Relaxed crystal structures

Rb2Pd3S4 (Fmmm), relaxed in r2SCAN+rVV10:
{"group": "Fmmm", "cell": {"a": 6.207, "b": 10.562, "c": 13.223}, "sites": [["Rb", "8i", 0, 0, 0.3416], ["Pd", "4a", 0, 0, 0], ["Pd", "8e", 0.25, 0.25, 0], ["S", "16m", 0, 0.1678, 0.1168]]}

Mo3Te2S4 (Cmcm), relaxed in r2SCAN+rVV10:
{"group": "Cmcm", "cell": {"a": 9.874, "b": 5.693, "c": 13.336}, "sites": [["Mo", "4c", 0, 0.6552, 0.25], ["Mo", "8g", 0.1766, 0.1255, 0.25], ["Te", "8f", 0, 0.3011, 0.1133], ["S", "16h", 0.333, 0.3022, 0.134]]}

Mo3Se2S4 (Cmcm), relaxed in r2SCAN+rVV10:
{"group": "Cmcm", "cell": {"a": 9.648, "b": 5.569, "c": 12.709}, "sites": [["Mo", "4c", 0, 0.6693, 0.25], ["Mo", "8g", 0.1704, 0.1581, 0.25], ["Se", "8f", 0, 0.3281, 0.1187], ["S", "16h", 0.3332, 0.3287, 0.128]]}

Mo3Se2S4 (P-62m), relaxed in r2SCAN+rVV10:
{"group": "P-62m", "cell": {"a": 5.566, "c": 6.989}, "sites": [["Mo", "3f", 0.341, 0, 0], ["Se", "2e", 0, 0, 0.2386], ["S", "4h", "1/3", "2/3", 0.2221]]}

W3Se2S4 (P-62m), relaxed in r2SCAN+rVV10:
{"group": "P-62m", "cell": {"a": 5.559, "c": 7.016}, "sites": [["W", "3f", 0.3405, 0, 0], ["Se", "2e", 0, 0, 0.2393], ["S", "4h", "1/3", "2/3", 0.222]]}

Na2Ni3S4 (Fmmm), relaxed in r2SCAN:
{"group": "Fmmm", "cell": {"a": 5.471, "b": 10.15, "c": 11.701}, "sites": [["Na", "8i", 0, 0, 0.347], ["Ni", "4a", 0, 0, 0], ["Ni", "8e", 0.25, 0.25, 0], ["S", "16m", 0, 0.1593, 0.1246]]}

Mo3Se2S4 (Amm2), relaxed in r2SCAN:
{"group": "Amm2", "cell": {"a": 7.407, "b": 3.228, "c": 16.76}, "sites": [["Mo", "2a", 0, 0, 0.1134], ["Mo", "2a", 0, 0, 0.7772], ["Mo", "2a", 0, 0, 0.4415], ["Se", "4c", 0.2259, 0, -0.0002], ["S", "4c", 0.2085, 0, 0.6675], ["S", "4c", 0.2084, 0, 0.3315]]}

Mo3Se2S4 (Amm2), relaxed in r2SCAN+rVV10:
{"group": "Amm2", "cell": {"a": 6.998, "b": 3.215, "c": 16.69}, "sites": [["Mo", "2a", 0, 0, 0.1134], ["Mo", "2a", 0, 0, 0.7772], ["Mo", "2a", 0, 0, 0.4414], ["Se", "4c", 0.2391, 0, -0.0002], ["S", "4c", 0.2214, 0, 0.6675], ["S", "4c", 0.2214, 0, 0.3314]]}
